Relaxed structures from a DFT study of interstitial F at the coincidence interface of Si-terminated CoSi2(111) with N-terminated wurtzite AlN(000-1)

They can include metastable forms and reference structures, such as a clean host or a free molecule. Learned potentials proposed many of the starting structures, and made any amorphous part.

A periodic cell (Al52Co36N52Si72), relaxed in r2SCAN with the first 53 atoms held:
212
Lattice="11.2757 0 0 -5.6379 9.765 0 -1.1469 0.1713 22.6088" pbc="T T T"
Co 1.336 0.037 0.411
Co 5.09 0.062 0.425
Co 3.143 3.246 0.444
Co -0.554 3.274 0.433
Co -2.417 6.636 0.377
Co 5.113 6.554 0.401
Co 3.284 9.759 0.373
Co 6.971 3.286 0.582
Si -0.534 5.492 1.172
Si 3.195 5.456 1.185
Si 1.358 8.713 1.197
Si 5.07 2.213 1.343
Si 8.859 2.172 1.307
Si 6.989 5.485 1.274
Si 5.119 8.709 1.316
Si -2.42 8.757 1.317
Si 1.305 2.182 1.351
N 0.176 6.709 19.482
N 4.488 2.232 19.63
N 7.559 2.936 19.614
N -0.649 3.712 19.625
N 2.351 4.533 19.625
N 5.415 5.24 19.62
N -2.798 5.924 19.609
N 3.19 7.514 19.621
N -2.012 8.928 19.637
N 0.988 9.7 19.614
N 9.715 0.719 19.677
N 1.488 1.466 19.693
N -5.023 8.213 19.681
Al 6.229 1.706 20.177
Al 4.09 4 20.186
Al 7.144 4.7 20.184
Al -1.04 5.482 20.207
Al 1.856 6.281 20.202
Al -0.272 8.388 20.196
Al 3.259 0.918 20.273
Al -1.973 2.517 20.271
Al 1.117 3.248 20.291
Al 4.889 6.96 20.266
Al -3.301 7.631 20.295
Al 2.716 9.279 20.291
Al 0.179 0.21 20.4
Si 0.177 4.501 22.486
Si -5.459 7.832 22.547
Si 2.111 7.807 22.468
Si -1.71 7.852 22.473
Si -1.66 1.294 22.553
Si 2.057 1.276 22.568
Si 5.848 1.311 22.583
Si 3.943 4.515 22.59
Si -3.594 4.557 22.588
Co 0.189 6.721 22.59
Si 8.88 0.022 2.75
Si 1.362 6.563 2.732
Si 1.362 0.037 2.795
Si 5.109 0.047 2.78
Si -0.516 3.269 2.784
Si 3.232 3.273 2.794
Si 6.986 3.273 2.844
Si 5.11 6.548 2.751
Si -2.398 6.573 2.75
Co -0.49 5.478 3.445
Co 3.214 5.471 3.468
Co 6.989 5.478 3.516
Co 1.359 8.717 3.493
Co 1.378 2.191 3.611
Co 5.106 2.186 3.626
Co 8.876 2.162 3.571
Co -2.395 8.732 3.584
Co 5.106 8.71 3.558
Si -2.382 4.385 4.19
Si -0.503 1.108 4.342
Si 1.364 4.372 4.331
Si 5.102 4.386 4.306
Si -4.275 7.645 4.305
Si -0.513 7.642 4.332
Si 3.221 7.631 4.326
Si 6.991 1.093 4.394
Si 3.25 1.101 4.472
Si 8.907 2.135 5.832
Si -0.462 5.485 5.754
Si 3.223 5.476 5.764
Si 7.001 5.508 5.765
Si 1.343 8.729 5.842
Si 5.126 8.735 5.823
Si 1.434 2.181 5.892
Si 5.128 2.165 5.895
Si -2.344 8.749 5.896
Co -2.374 4.384 6.434
Co 5.117 4.433 6.631
Co 3.203 7.631 6.64
Co -4.269 7.693 6.617
Co -0.445 1.108 6.67
Co 1.408 4.413 6.688
Co -0.471 7.61 6.651
Co 3.304 1.076 6.888
Co 7.023 1.085 6.853
Si -0.519 3.321 7.126
Si 7.054 3.331 7.088
Si 5.116 6.591 7.141
Si -2.384 6.524 7.158
Si 3.254 3.273 7.292
Si 3.343 9.749 7.338
Si 1.35 6.537 7.505
Si -4.218 9.761 7.592
Si -0.503 9.673 7.669
Si -2.363 4.196 8.748
Si 5.279 3.689 8.778
Si -0.348 1.176 8.926
Si 3.29 7.242 8.91
Si -4.453 7.447 8.855
Si -0.59 7.37 8.915
Si 1.592 4.369 8.976
Si 7.248 0.576 9.065
Co 7.205 2.757 9.231
Co -0.393 3.335 9.335
Co 5.129 5.866 9.255
Co 3.445 2.554 9.429
Co -2.57 6.327 9.362
Co 3.771 9.473 9.571
Co 1.329 6.478 9.999
Si 9.117 2.145 10.228
Si 7.034 4.904 10.193
Co -4.829 9.5 10.183
Si -0.746 5.351 10.317
Co -0.191 9.12 10.262
Si 5.551 1.693 10.365
Si 1.318 2.396 10.374
Si 3.714 4.521 10.383
Si 5.051 7.693 10.481
Si -2.913 8.136 10.54
Si 3.163 0.693 10.555
Si 2.004 8.582 10.557
N 9.185 2.356 12.056
N 1.081 3.051 12.119
N 7.065 4.788 12.054
N -1.079 5.396 12.123
N 6.036 1.806 12.159
N 3.96 4.154 12.155
N 1.837 6.234 12.204
N 4.917 7.141 12.207
N 2.597 9.138 12.199
N 0.186 0.182 12.262
N -3.215 7.77 12.285
N -0.315 8.533 12.296
N 3.174 0.947 12.362
Al 7.453 2.986 12.615
Al -0.702 3.592 12.618
Al 9.686 0.6 12.661
Al 2.2 4.501 12.749
Al 5.343 5.337 12.692
Al -2.827 5.963 12.664
Al 0.151 6.772 12.718
Al 4.361 2.338 12.802
Al 3.127 7.43 12.822
Al -4.982 8.283 12.841
Al 0.907 9.797 12.795
Al 1.428 1.375 12.895
Al -1.955 9.006 12.94
N 9.68 0.685 14.596
N 7.512 2.978 14.554
N -0.712 3.669 14.55
N 2.283 4.461 14.645
N 5.353 5.25 14.605
N -2.874 5.957 14.585
N 0.131 6.729 14.647
N 4.451 2.272 14.685
N 3.186 7.475 14.69
N -5.027 8.213 14.717
N 1.005 9.78 14.682
N 1.442 1.453 14.752
N -2.023 8.992 14.785
Al 6.207 1.761 15.239
Al -2.027 2.443 15.179
Al 7.096 4.722 15.194
Al -1.147 5.433 15.172
Al 1.866 6.222 15.222
Al 2.741 9.244 15.244
Al 0.131 0.199 15.28
Al 3.179 0.985 15.318
Al 1 3.208 15.262
Al 4.035 4.019 15.25
Al 4.928 6.986 15.268
Al -3.303 7.696 15.281
Al -0.273 8.485 15.252
N 6.222 1.732 17.14
N -2.002 2.455 17.101
N 4.062 3.997 17.147
N 7.106 4.711 17.106
N -1.138 5.435 17.072
N 1.905 6.23 17.105
N -0.275 8.478 17.131
N 2.759 9.245 17.141
N 0.152 0.208 17.179
N 3.191 0.968 17.199
N 1.034 3.219 17.155
N 4.932 6.982 17.159
N -3.311 7.694 17.169
Al 0.157 6.71 17.629
Al 4.486 2.234 17.736
Al 7.548 2.958 17.71
Al -0.699 3.707 17.721
Al 2.322 4.496 17.728
Al 5.383 5.237 17.725
Al -2.846 5.946 17.713
Al 3.189 7.492 17.72
Al -2.011 8.958 17.735
Al 1.016 9.724 17.717
Al 9.702 0.713 17.767
Al 1.453 1.463 17.782
Al -5.038 8.223 17.776

A periodic cell (Al52Co36FN52Si72), relaxed in r2SCAN with the first 53 atoms held:
213
Lattice="11.2757 0 0 -5.6379 9.765 0 -1.1469 0.1713 22.6088" pbc="T T T"
Co 1.336 0.037 0.411
Co 5.09 0.062 0.425
Co 3.143 3.246 0.444
Co -0.554 3.274 0.433
Co -2.417 6.636 0.377
Co 5.113 6.554 0.401
Co 3.284 9.759 0.373
Co 6.971 3.286 0.582
Si -0.534 5.492 1.172
Si 3.195 5.456 1.185
Si 1.358 8.713 1.197
Si 5.07 2.213 1.343
Si 8.859 2.172 1.307
Si 6.989 5.485 1.274
Si 5.119 8.709 1.316
Si -2.42 8.757 1.317
Si 1.305 2.182 1.351
N 0.176 6.709 19.482
N 4.488 2.232 19.63
N 7.559 2.936 19.614
N -0.649 3.712 19.625
N 2.351 4.533 19.625
N 5.415 5.24 19.62
N -2.798 5.924 19.609
N 3.19 7.514 19.621
N -2.012 8.928 19.637
N 0.988 9.7 19.614
N 9.715 0.719 19.677
N 1.488 1.466 19.693
N -5.023 8.213 19.681
Al 6.229 1.706 20.177
Al 4.09 4 20.186
Al 7.144 4.7 20.184
Al -1.04 5.482 20.207
Al 1.856 6.281 20.202
Al -0.272 8.388 20.196
Al 3.259 0.918 20.273
Al -1.973 2.517 20.271
Al 1.117 3.248 20.291
Al 4.889 6.96 20.266
Al -3.301 7.631 20.295
Al 2.716 9.279 20.291
Al 0.179 0.21 20.4
Si 0.177 4.501 22.486
Si -5.459 7.832 22.547
Si 2.111 7.807 22.468
Si -1.71 7.852 22.473
Si -1.66 1.294 22.553
Si 2.057 1.276 22.568
Si 5.848 1.311 22.583
Si 3.943 4.515 22.59
Si -3.594 4.557 22.588
Co 0.189 6.721 22.59
Si -2.419 6.574 2.738
Si 1.348 6.568 2.723
Si 1.341 0.038 2.788
Si 8.863 0.03 2.75
Si 5.092 0.056 2.773
Si -0.536 3.283 2.768
Si 3.209 3.27 2.799
Si 6.988 3.287 2.836
Si 5.098 6.569 2.756
Co -0.513 5.49 3.443
Co 3.201 5.475 3.45
Co 6.972 5.492 3.517
Co 1.33 8.724 3.488
Co 1.318 2.187 3.603
Co 5.113 2.203 3.598
Co 8.879 2.171 3.575
Co -2.414 8.722 3.557
Co 5.087 8.742 3.585
Si -2.405 4.392 4.191
Si 1.337 4.377 4.299
Si 5.081 4.401 4.287
Si -0.541 7.648 4.325
Si 3.194 7.633 4.318
Si -4.305 7.658 4.319
Si -0.54 1.121 4.431
Si 3.225 1.128 4.389
Si 6.996 1.105 4.379
Si -0.509 5.508 5.742
Si 3.191 5.477 5.743
Si 5.128 2.201 5.841
Si 8.888 2.179 5.838
Si 6.951 5.534 5.769
Si -2.402 8.724 5.821
Si 1.336 8.732 5.813
Si 1.334 2.175 5.879
Si 5.022 8.772 5.854
Co -2.422 4.433 6.433
Co 3.325 1.161 6.647
Co 1.347 4.428 6.605
Co 5.079 4.436 6.619
Co 3.148 7.623 6.627
Co -4.341 7.717 6.636
Co -0.508 7.619 6.685
Co 7.073 1.117 6.816
Co -0.572 1.129 6.946
Si -0.557 3.402 7.132
Si 7.01 3.354 7.097
Si 5.047 6.588 7.144
Si -2.459 6.551 7.178
Si 3.2 3.315 7.253
Si -0.481 9.797 7.309
Si 1.325 6.486 7.49
Si 3.21 9.641 7.581
Si -4.734 9.498 7.861
F 2.341 0.462 8.235
Si -2.421 4.145 8.731
Si 5.196 3.731 8.789
Si 1.455 4.212 8.891
Si -4.495 7.289 8.921
Si -0.619 7.27 8.937
Si 3.207 7.277 8.881
Si 6.962 0.544 9.06
Si -0.773 0.83 9.229
Co 7.135 2.763 9.239
Co -0.524 3.085 9.313
Co 5.057 5.882 9.257
Co -2.555 6.259 9.397
Co 3.382 2.608 9.453
Co -0.867 9.501 9.531
Co 1.524 6.209 10.12
Co 3.073 9.204 10.145
Si 6.994 4.888 10.199
Si 5.441 1.8 10.348
Si -0.719 5.202 10.297
Si 8.935 2.153 10.358
Si 1.215 2.35 10.441
Si 3.546 4.598 10.386
Co -4.964 9.383 10.358
Si -2.935 8.139 10.505
Si 0.755 8.362 10.532
Si 3 0.747 10.639
Si 4.935 7.635 10.562
N 6.042 1.761 12.139
N 9.17 2.379 12.142
N 7.055 4.779 12.063
N -1.035 5.351 12.117
N 1.082 3.025 12.172
N 3.964 4.116 12.159
N 1.903 6.187 12.229
N -0.059 8.454 12.214
N 2.767 9.244 12.239
N 0.222 0.165 12.344
N 4.934 7.089 12.27
N -3.12 7.754 12.274
N 3.207 0.916 12.409
Al -2.798 5.932 12.643
Al 7.433 2.985 12.657
Al -0.691 3.57 12.676
Al 5.327 5.302 12.717
Al 9.748 0.629 12.758
Al 4.387 2.323 12.813
Al 2.239 4.459 12.792
Al 0.224 6.662 12.767
Al 3.139 7.494 12.781
Al -4.937 8.247 12.839
Al 1.092 9.82 12.807
Al -1.812 8.969 12.865
Al 1.463 1.353 12.953
N 7.52 2.968 14.582
N -0.689 3.659 14.59
N 5.368 5.228 14.625
N -2.846 5.935 14.574
N 9.73 0.7 14.674
N 4.481 2.257 14.693
N 2.305 4.44 14.679
N 0.16 6.701 14.662
N 3.201 7.474 14.684
N -4.982 8.194 14.723
N -1.939 8.963 14.724
N 1.043 9.769 14.686
N 1.482 1.438 14.795
Al -2.01 2.443 15.218
Al 7.11 4.719 15.206
Al -1.13 5.417 15.194
Al 1.909 6.212 15.233
Al 0.172 0.179 15.305
Al 3.226 0.953 15.308
Al 6.227 1.747 15.257
Al 1.025 3.191 15.293
Al 4.058 3.999 15.269
Al 4.948 6.978 15.256
Al -3.253 7.684 15.258
Al -0.22 8.467 15.266
Al 2.784 9.236 15.256
N 6.237 1.722 17.15
N -1.992 2.457 17.126
N 7.121 4.71 17.114
N -1.124 5.43 17.083
N 1.923 6.223 17.113
N -0.253 8.47 17.134
N 0.174 0.196 17.197
N 3.216 0.948 17.192
N 1.048 3.209 17.176
N 4.077 3.985 17.16
N 4.947 6.977 17.154
N -3.282 7.692 17.153
N 2.775 9.24 17.151
Al 0.175 6.702 17.634
Al 4.499 2.223 17.74
Al 7.558 2.957 17.719
Al -0.686 3.701 17.732
Al 2.336 4.489 17.735
Al 5.394 5.234 17.726
Al -2.833 5.945 17.716
Al 3.206 7.488 17.724
Al -1.991 8.947 17.741
Al 1.035 9.718 17.724
Al 9.719 0.708 17.771
Al 1.474 1.45 17.784
Al -5.018 8.213 17.773

A periodic cell (Al52Co36FN52Si72), relaxed in r2SCAN with the first 53 atoms held:
213
Lattice="11.2757 0 0 -5.6379 9.765 0 -1.1469 0.1713 22.6088" pbc="T T T"
Co 1.336 0.037 0.411
Co 5.09 0.062 0.425
Co 3.143 3.246 0.444
Co -0.554 3.274 0.433
Co -2.417 6.636 0.377
Co 5.113 6.554 0.401
Co 3.284 9.759 0.373
Co 6.971 3.286 0.582
Si -0.534 5.492 1.172
Si 3.195 5.456 1.185
Si 1.358 8.713 1.197
Si 5.07 2.213 1.343
Si 8.859 2.172 1.307
Si 6.989 5.485 1.274
Si 5.119 8.709 1.316
Si -2.42 8.757 1.317
Si 1.305 2.182 1.351
N 0.176 6.709 19.482
N 4.488 2.232 19.63
N 7.559 2.936 19.614
N -0.649 3.712 19.625
N 2.351 4.533 19.625
N 5.415 5.24 19.62
N -2.798 5.924 19.609
N 3.19 7.514 19.621
N -2.012 8.928 19.637
N 0.988 9.7 19.614
N 9.715 0.719 19.677
N 1.488 1.466 19.693
N -5.023 8.213 19.681
Al 6.229 1.706 20.177
Al 4.09 4 20.186
Al 7.144 4.7 20.184
Al -1.04 5.482 20.207
Al 1.856 6.281 20.202
Al -0.272 8.388 20.196
Al 3.259 0.918 20.273
Al -1.973 2.517 20.271
Al 1.117 3.248 20.291
Al 4.889 6.96 20.266
Al -3.301 7.631 20.295
Al 2.716 9.279 20.291
Al 0.179 0.21 20.4
Si 0.177 4.501 22.486
Si -5.459 7.832 22.547
Si 2.111 7.807 22.468
Si -1.71 7.852 22.473
Si -1.66 1.294 22.553
Si 2.057 1.276 22.568
Si 5.848 1.311 22.583
Si 3.943 4.515 22.59
Si -3.594 4.557 22.588
Co 0.189 6.721 22.59
Si 8.854 0.021 2.747
Si -2.423 6.562 2.738
Si 1.343 6.558 2.716
Si 1.329 0.025 2.792
Si 5.088 0.044 2.772
Si -0.546 3.273 2.765
Si 3.199 3.259 2.799
Si 6.981 3.272 2.833
Si 5.09 6.555 2.754
Co -0.514 5.478 3.441
Co 3.192 5.461 3.446
Co 6.967 5.472 3.509
Co 1.325 8.71 3.483
Co 1.302 2.174 3.613
Co 5.104 2.189 3.597
Co 8.869 2.163 3.567
Co -2.419 8.709 3.562
Co 5.07 8.725 3.582
Si -2.406 4.381 4.19
Si 3.216 1.11 4.343
Si 1.332 4.372 4.296
Si 5.072 4.387 4.278
Si -4.313 7.633 4.293
Si -0.54 7.629 4.315
Si 3.183 7.612 4.314
Si -0.563 1.099 4.423
Si 6.989 1.091 4.375
Si 3.179 5.44 5.742
Si -0.51 5.478 5.742
Si 5.125 2.183 5.844
Si 8.87 2.166 5.823
Si 6.952 5.49 5.757
Si -2.407 8.691 5.838
Si 1.32 8.709 5.808
Si 1.319 2.185 5.881
Si 4.989 8.728 5.865
Co -2.415 4.401 6.435
Co 3.245 1.11 6.591
Co 1.339 4.384 6.624
Co 5.069 4.409 6.601
Co 3.128 7.578 6.623
Co -4.354 7.656 6.596
Co -0.519 7.601 6.669
Co 7.064 1.093 6.806
Co -0.648 1.083 6.963
Si 7 3.335 7.1
Si 5.036 6.559 7.137
Si -4.333 9.785 7.11
Si -0.569 3.351 7.151
Si -2.463 6.521 7.174
Si 3.203 3.244 7.264
Si -0.545 9.803 7.275
Si 1.307 6.466 7.481
Si 3.16 9.571 7.588
F 1.764 0.217 8.714
Si -2.405 4.137 8.734
Si 5.18 3.748 8.785
Si -4.455 7.155 8.83
Si 1.438 4.221 8.908
Si 3.204 7.23 8.884
Si -0.615 7.277 8.926
Si 6.902 0.544 9.031
Co 7.125 2.774 9.248
Si 10.362 0.686 9.27
Co -0.512 3.01 9.333
Co 5.048 5.909 9.27
Co -2.523 6.255 9.411
Co 3.366 2.602 9.468
Co -0.96 9.538 9.478
Co 1.467 6.278 10.095
Co 2.901 9.098 10.146
Si 6.994 4.905 10.189
Si -0.693 5.192 10.3
Si 5.436 1.809 10.358
Si 8.925 2.169 10.365
Si 3.552 4.612 10.386
Si 1.25 2.394 10.508
Si 4.997 7.823 10.472
Si -2.95 8.149 10.514
Si 0.643 8.425 10.542
Co -4.788 9.728 10.454
Si 3.078 0.795 10.713
N 6.051 1.78 12.144
N 9.175 2.399 12.146
N 7.067 4.803 12.054
N -1.023 5.363 12.121
N 1.104 3.076 12.212
N 3.978 4.155 12.162
N 1.917 6.216 12.22
N 4.977 7.174 12.191
N -0.076 8.474 12.24
N 2.77 9.27 12.243
N 0.237 0.214 12.34
N -3.125 7.775 12.284
N 3.245 0.951 12.475
Al -2.788 5.95 12.641
Al 7.439 3.008 12.656
Al -0.682 3.59 12.692
Al 5.342 5.366 12.677
Al 3.166 7.524 12.74
Al 9.747 0.655 12.762
Al 4.416 2.365 12.841
Al 2.258 4.501 12.808
Al 0.239 6.68 12.766
Al -4.923 8.284 12.849
Al 1.097 9.835 12.813
Al -1.813 8.983 12.891
Al 1.486 1.394 12.971
N 7.527 2.988 14.583
N -0.683 3.676 14.601
N 5.378 5.264 14.601
N -2.837 5.954 14.574
N 9.742 0.718 14.674
N 4.499 2.287 14.715
N 2.319 4.465 14.689
N 0.17 6.717 14.663
N 3.219 7.491 14.661
N -4.976 8.224 14.724
N -1.935 8.976 14.744
N 1.05 9.785 14.692
N 1.49 1.46 14.809
Al -2.005 2.461 15.222
Al 7.115 4.74 15.198
Al -1.122 5.436 15.197
Al 1.923 6.237 15.229
Al 2.794 9.248 15.249
Al 0.179 0.203 15.318
Al 3.238 0.974 15.312
Al 6.239 1.764 15.265
Al 1.036 3.215 15.3
Al 4.073 4.032 15.272
Al 4.955 7.001 15.253
Al -3.249 7.699 15.265
Al -0.212 8.48 15.272
N -1.988 2.466 17.128
N 7.123 4.721 17.11
N -1.12 5.441 17.085
N 1.93 6.238 17.111
N -0.247 8.479 17.138
N 2.781 9.248 17.146
N 0.179 0.208 17.204
N 3.222 0.96 17.196
N 6.244 1.732 17.155
N 1.054 3.223 17.181
N 4.085 4.002 17.162
N 4.952 6.989 17.152
N -3.281 7.701 17.157
Al 0.181 6.711 17.635
Al 4.505 2.235 17.74
Al 7.561 2.967 17.72
Al -0.682 3.711 17.733
Al 2.342 4.502 17.734
Al 5.399 5.246 17.728
Al -2.83 5.953 17.716
Al 3.211 7.498 17.725
Al -1.987 8.957 17.741
Al 1.041 9.726 17.724
Al 9.721 0.717 17.773
Al 1.48 1.462 17.786
Al -5.015 8.223 17.776

A slab (Al52Co36FN52Si72, net moment 8 μB), relaxed in r2SCAN with the first 53 atoms held:
213
Lattice="11.2757 0 0 -5.6379 9.765 0 0 0 33.66" pbc="T T F"
N 0.176 6.709 13.651
N 9.715 0.719 13.846
N 4.488 2.232 13.799
N 7.559 2.936 13.782
N -0.649 3.712 13.794
N 2.351 4.533 13.793
N 5.415 5.24 13.789
N -2.798 5.924 13.778
N 3.19 7.514 13.79
N 6.253 8.213 13.85
N -2.012 8.928 13.806
N 0.988 9.7 13.783
N 1.488 1.466 13.862
Al 6.229 1.706 14.346
Al 3.259 0.918 14.441
Al 9.303 2.517 14.44
Al 4.09 4 14.354
Al 7.144 4.7 14.353
Al -1.04 5.482 14.376
Al 1.856 6.281 14.371
Al 4.889 6.96 14.434
Al -0.272 8.388 14.364
Al 1.117 3.248 14.46
Al -3.301 7.631 14.463
Al 2.716 9.279 14.459
Al 0.179 0.21 14.569
Si 2.111 7.807 16.637
Si -1.71 7.852 16.642
Si 2.057 1.276 16.737
Si 9.616 1.294 16.721
Si 0.177 4.501 16.654
Si 5.817 7.832 16.716
Si 5.848 1.311 16.752
Si 3.943 4.515 16.758
Si 7.682 4.557 16.756
Co 0.189 6.721 16.759
Co 0.189 0.208 17.189
Co 3.943 0.233 17.203
Co 7.775 0.165 17.151
Co -1.701 3.445 17.211
Co 1.996 3.418 17.222
Co 3.966 6.725 17.178
Co -3.564 6.808 17.154
Co 5.824 3.458 17.36
Si -1.681 5.663 17.95
Si 2.048 5.628 17.963
Si 0.211 8.884 17.974
Si 7.712 2.344 18.084
Si 0.158 2.354 18.128
Si 3.924 2.384 18.12
Si 5.842 5.656 18.052
Si -3.567 8.929 18.094
Si 3.972 8.88 18.094
N 3.216 0.968 6.538
N 9.28 2.467 6.501
N -1.122 5.465 6.549
N 4.951 6.968 6.501
N -0.26 8.471 6.539
N 0.175 0.207 6.617
N 6.244 1.714 6.627
N 1.04 3.209 6.616
N 4.081 3.968 6.551
N 7.111 4.72 6.626
N 1.91 6.225 6.622
N -3.29 7.731 6.614
N 2.782 9.23 6.614
Al 9.705 0.783 6.947
Al 4.462 2.233 6.928
Al -0.749 3.721 6.897
Al 5.327 5.244 6.912
Al 0.121 6.737 6.909
Al 3.281 7.458 6.939
Al 6.201 8.173 6.949
Al -1.95 9.019 6.909
Al 1.001 9.681 6.95
Al 1.532 1.44 6.965
Al 7.609 2.947 6.954
Al 2.391 4.451 6.957
Al -2.806 5.96 6.951
N 9.731 0.691 8.894
N 1.466 1.464 8.904
N 4.523 2.202 8.908
N 7.544 2.968 8.905
N -0.668 3.696 8.882
N 2.339 4.465 8.897
N 5.394 5.22 8.902
N -2.875 5.973 8.892
N 0.197 6.717 8.889
N 3.206 7.483 8.887
N 6.259 8.24 8.896
N -2.011 8.961 8.888
N 1.062 9.745 8.892
Al -1.113 5.454 9.342
Al -0.262 8.475 9.348
Al 0.181 0.21 9.448
Al 3.212 0.951 9.394
Al 6.247 1.719 9.431
Al 9.299 2.458 9.382
Al 1.045 3.213 9.432
Al 4.093 3.964 9.385
Al 7.111 4.718 9.427
Al 1.918 6.223 9.403
Al 4.954 6.976 9.384
Al -3.296 7.723 9.428
Al 2.784 9.229 9.428
N 3.204 0.952 11.349
N 9.299 2.456 11.333
N 4.084 3.975 11.34
N -1.12 5.448 11.282
N 1.931 6.23 11.313
N 4.948 6.987 11.337
N -0.27 8.48 11.29
N 2.777 9.241 11.349
N 0.181 0.21 11.377
N 6.243 1.71 11.357
N 1.065 3.21 11.358
N 7.126 4.71 11.352
N -3.302 7.707 11.354
Al 0.175 6.718 11.764
Al 9.722 0.715 11.907
Al 1.482 1.459 11.916
Al 4.498 2.216 11.862
Al 7.564 2.951 11.859
Al -0.674 3.714 11.854
Al 2.351 4.488 11.864
Al 5.39 5.232 11.855
Al -2.831 5.955 11.854
Al 3.211 7.489 11.862
Al 6.249 8.222 11.91
Al -1.998 8.958 11.861
Al 1.026 9.711 11.857
Si 7.716 0.202 19.547
Si -3.571 6.733 19.538
Si 0.19 6.722 19.489
Si 3.954 6.719 19.543
Si 0.185 0.208 19.577
Si 3.945 0.218 19.565
Si -1.698 3.458 19.563
Si 2.054 3.458 19.575
Si 5.826 3.465 19.632
Co -1.668 5.649 20.23
Co 2.048 5.651 20.241
Co 0.194 8.867 20.241
Co 7.714 2.363 20.344
Co 5.833 5.65 20.325
Co -3.568 8.894 20.334
Co 3.945 8.886 20.339
Co 0.178 2.376 20.363
Co 3.936 2.377 20.365
Si 2.063 1.291 21.104
Si 5.828 1.273 21.08
Si 9.582 1.287 21.11
Si 0.187 4.559 21.079
Si 3.936 4.567 21.072
Si 7.726 4.558 21.065
Si -1.685 7.803 21.068
Si 2.066 7.801 21.081
Si 5.83 7.807 21.089
Si 7.715 2.376 22.647
Si -1.682 5.641 22.571
Si 2.068 5.64 22.577
Si 5.836 5.639 22.628
Si -3.562 8.893 22.634
Si 0.195 8.885 22.579
Si 3.955 8.89 22.642
Si 0.192 2.378 22.659
Si 3.953 2.377 22.655
Co 2.073 1.291 23.398
Co 5.834 1.281 23.382
Co 9.589 1.291 23.412
Co 0.192 4.56 23.375
Co 3.947 4.559 23.374
Co 7.724 4.555 23.367
Co -1.683 7.805 23.356
Co 2.068 7.803 23.378
Co 5.839 7.808 23.384
Si 3.956 0.201 24.148
Si 2.071 3.476 24.117
Si 5.836 3.466 24.136
Si -3.555 6.72 24.14
Si 0.193 6.723 24.103
Si 3.949 6.723 24.112
Si 0.196 0.207 24.159
Si 7.708 0.201 24.159
Si -1.682 3.471 24.152
Si 2.076 1.273 25.688
Si 5.834 1.288 25.684
Si 9.595 1.291 25.711
Si 0.198 4.551 25.698
Si 3.952 4.551 25.695
Si 7.718 4.553 25.673
Si -1.697 7.813 25.654
Si 2.076 7.803 25.699
Si 5.853 7.814 25.677
Co 0.201 0.205 26.448
Co 3.955 0.205 26.439
Co -1.684 3.465 26.443
Co 2.078 3.451 26.378
Co 5.84 3.463 26.427
Co -3.559 6.723 26.432
Co 0.185 6.726 26.363
Co 3.969 6.725 26.373
Co 7.714 0.21 26.451
Si 0.205 2.379 27.073
Si 3.955 2.377 27.058
Si 7.711 2.383 27.085
Si -1.682 5.643 27.063
Si 2.077 5.635 27.129
Si 5.838 5.638 27.055
Si -3.556 8.883 27.102
Si 0.19 8.881 27.069
Si 3.961 8.879 27.075
F 2.06 5.646 28.737
